Relaxed crystal structures

CaMg3(CO3)4 (R-3), relaxed in r2SCAN:
{"group": "R-3", "cell": {"a": 4.718, "c": 30.983}, "sites": [["Ca", "3a", 0, 0, 0], ["Mg", "3b", 0, 0, 0.5], ["Mg", "6c", 0, 0, 0.2453], ["C", "6c", 0, 0, 0.127], ["C", "6c", 0, 0, 0.381], ["O", "18f", 0.726, -0.0025, 0.127], ["O", "18f", 0.2528, 0.9654, 0.3804]]}

Rb2Cd(CO3)2 (R-3m), relaxed in r2SCAN:
{"group": "R-3m", "cell": {"a": 5.425, "c": 18.507}, "sites": [["Rb", "6c", 0, 0, 0.2093], ["Cd", "3a", 0, 0, 0], ["C", "6c", 0, 0, 0.4059], ["O", "18h", 0.1374, 0.8626, 0.5924]]}

K2Cd(CO3)2 (R-3m), relaxed in r2SCAN:
{"group": "R-3m", "cell": {"a": 5.313, "c": 17.953}, "sites": [["K", "6c", 0, 0, 0.2083], ["Cd", "3a", 0, 0, 0], ["C", "6c", 0, 0, 0.4114], ["O", "18h", 0.1401, 0.8599, 0.587]]}

NaIn(CO3)2 (R-3), relaxed in r2SCAN:
{"group": "R-3", "cell": {"a": 4.867, "c": 16.334}, "sites": [["Na", "3a", 0, 0, 0], ["In", "3b", 0, 0, 0.5], ["C", "6c", 0, 0, 0.2418], ["O", "18f", 0.0143, 0.2708, 0.2428]]}
